Relaxed crystal structures

Cs3HgMn2Cl9 (R-3m), relaxed in r2SCAN+U+rVV10:
{"group": "R-3m", "cell": {"a": 7.252, "c": 27.789}, "sites": [["Cs", "3a", 0, 0, 0], ["Cs", "6c", 0, 0, 0.2207], ["Hg", "3b", 0, 0, 0.5], ["Mn", "6c", 0, 0, 0.3839], ["Cl", "9e", 0.5, 0, 0], ["Cl", "18h", 0.164, 0.836, 0.5607]]}

Cs2LiMnCl6 (I4/mmm), relaxed in r2SCAN+U+rVV10:
{"group": "I4/mmm", "cell": {"a": 7.156, "c": 10.071}, "sites": [["Cs", "4d", 0, 0.5, 0.25], ["Li", "2b", 0, 0, 0.5], ["Mn", "2a", 0, 0, 0], ["Cl", "8h", 0.2292, 0.2292, 0], ["Cl", "4e", 0, 0, 0.263]]}

LiMnVCl6 (P312), relaxed in r2SCAN+U+rVV10:
{"group": "P312", "cell": {"a": 6.245, "c": 5.787}, "sites": [["Li", "1a", 0, 0, 0], ["Mn", "1c", "1/3", "2/3", 0], ["V", "1e", "2/3", "1/3", 0], ["Cl", "6l", 0.35, 0.0163, 0.2345]]}

LiMnRuCl6 (P312), relaxed in r2SCAN+U+rVV10:
{"group": "P312", "cell": {"a": 6.227, "c": 5.756}, "sites": [["Li", "1a", 0, 0, 0], ["Mn", "1c", "1/3", "2/3", 0], ["Ru", "1e", "2/3", "1/3", 0], ["Cl", "6l", 0.3513, 0.0186, 0.2336]]}

LiMnRuCl6 (C2), relaxed in r2SCAN+U+rVV10:
{"group": "C2", "cell": {"a": 6.232, "b": 10.793, "c": 6.086, "beta": 109.77}, "sites": [["Li", "2a", 0, 0, 0], ["Mn", "2a", 0, 0.3343, 0], ["Ru", "2a", 0, 0.6671, 0], ["Cl", "4c", 0.7345, 0.0099, 0.2361], ["Cl", "4c", 0.2619, 0.1668, 0.2325], ["Cl", "4c", 0.2341, 0.8246, 0.2356]]}

LiMnRuCl6 (P312), relaxed in r2SCAN+U+rVV10:
{"group": "P312", "cell": {"a": 6.201, "c": 5.654}, "sites": [["Li", "1b", 0, 0, 0.5], ["Mn", "1c", "1/3", "2/3", 0], ["Ru", "1e", "2/3", "1/3", 0], ["Cl", "6l", 0.3544, 0.0168, 0.2399]]}
